Relaxed structures: GaAs0.125Sb0.875/Al0.4375Ga0.5625As0.125Sb0.875 on InP(001)

Each layer is strained to the substrate's lattice, and an alloy is one quasirandom cell.

Bulk Al0.4375Ga0.5625As0.125Sb0.875, strained in its (001) plane (7 Al, 2 As, 9 Ga and 14 Sb atoms), relaxed in r2SCAN+rVV10:
32
Lattice="8.3226 0 0 0 8.3226 0 0 0 12.4935" pbc="T T T"
Al 4.159 0.107 0.684
Ga 4.089 4.092 0.769
Al 8.32 8.317 0.785
Ga 0.086 4.162 0.854
Sb 2.107 0.01 2.324
Sb 6.213 0.003 2.33
As 2.107 4.141 2.286
Sb 6.227 4.151 2.316
Al 2.087 2.193 3.806
Al 2.097 6.119 3.78
Al 6.241 2.083 3.92
Ga 6.221 6.23 3.894
Sb 0.032 2.101 5.45
Sb 0.018 6.217 5.436
Sb 4.138 6.222 5.448
Sb 4.134 2.097 5.463
Al 0.01 0.008 7.034
Ga 4.163 4.167 7.036
Ga 4.146 8.315 7.017
Ga 8.317 4.151 7.053
Sb 2.097 0.022 8.624
Sb 6.218 0.018 8.631
Sb 2.093 4.141 8.605
Sb 6.224 4.142 8.615
Ga 2.083 6.233 10.135
Ga 6.236 6.219 10.17
Al 2.19 2.09 10.252
Ga 6.144 2.104 10.256
Sb 0.004 2.103 11.736
As 4.153 2.115 11.745
Sb 0.018 6.216 11.721
Sb 4.141 6.227 11.721

A superlattice of the two layers (12 Al, 7 As, 36 Ga and 41 Sb atoms), relaxed in r2SCAN:
96
Lattice="8.3226 0 0 0 8.3226 0 0 0 37.3382" pbc="T T T"
Ga 0.124 0.01 0.843
Ga 0 4.148 0.791
Ga 4.162 4.163 0.762
Ga 4.04 8.318 0.819
As 2.1 0.02 2.344
Sb 6.227 0.015 2.293
Sb 6.225 4.137 2.34
Sb 2.097 4.154 2.338
Ga 2.086 6.339 3.782
Ga 6.242 6.25 3.848
Ga 2.16 2 3.861
Ga 6.143 2.062 3.933
Sb 0.006 2.059 5.389
As 4.139 2.056 5.378
Sb 0.017 6.26 5.385
Sb 4.148 6.255 5.383
Ga 4.16 0.09 6.876
Ga 4.149 4.06 6.854
Ga 0.011 4.158 6.943
Ga 8.321 -0.001 6.97
Sb 2.101 0.014 8.493
Sb 6.219 0.014 8.492
Sb 2.101 4.141 8.493
Sb 6.222 4.144 8.495
Ga 2.081 2.076 10.078
Ga 6.244 2.062 10.092
Ga 2.097 6.242 10.052
Ga 6.227 6.257 10.073
Sb 0.012 2.054 11.655
Sb 4.152 2.054 11.654
Sb 0.013 6.265 11.654
Sb 4.149 6.268 11.655
Ga 8.321 4.146 13.193
Ga 4.161 4.161 13.169
Ga 0.087 0.014 13.304
Ga 4.081 0.001 13.283
Sb 2.096 4.149 14.736
As 2.1 0.026 14.759
Sb 6.23 0.014 14.811
Sb 6.224 4.135 14.75
Ga 2.085 6.335 16.18
Ga 2.159 2.005 16.274
Ga 6.243 6.207 16.313
Ga 6.139 2.104 16.401
Sb 0.029 2.086 17.827
As 4.11 2.096 17.822
Sb 0.047 6.233 17.817
Sb 4.119 6.242 17.814
Al 4.152 0.111 19.279
Ga 4.058 4.088 19.336
Ga 0.121 4.16 19.418
Al 0.003 8.319 19.389
Sb 2.109 0.01 20.928
Sb 6.211 0.009 20.919
As 2.109 4.14 20.89
Sb 6.231 4.15 20.861
Al 2.09 2.192 22.405
Al 2.098 6.12 22.379
Al 6.242 2.095 22.498
Ga 6.222 6.223 22.47
Sb 0.029 2.105 24.039
Sb 0.015 6.218 24.026
Sb 4.143 6.22 24.039
Sb 4.142 2.101 24.054
Al 0.01 0.011 25.627
Ga 4.165 4.167 25.633
Ga 8.317 4.153 25.645
Ga 4.149 8.316 25.611
Sb 2.098 0.023 27.225
Sb 6.22 0.02 27.226
Sb 2.094 4.143 27.204
Sb 6.226 4.141 27.211
Ga 2.084 6.232 28.743
Ga 6.239 6.22 28.765
Al 2.19 2.095 28.857
Ga 6.144 2.104 28.856
Sb 0.001 2.106 30.341
Sb 0.013 6.215 30.326
Sb 4.15 6.227 30.326
As 4.156 2.12 30.351
Al 4.162 0.109 31.778
Ga 4.105 4.096 31.881
Al 8.319 8.319 31.878
Ga 0.075 4.163 31.962
Sb 2.107 0.01 33.411
Sb 6.215 0.004 33.424
As 2.105 4.142 33.378
Sb 6.233 4.152 33.468
Al 2.083 2.193 34.891
Al 2.093 6.121 34.868
Ga 6.227 6.26 35.031
Al 6.245 2.052 35.051
Sb 0.055 2.075 36.565
Sb 4.111 2.075 36.562
Sb 0.045 6.242 36.556
Sb 4.111 6.243 36.553
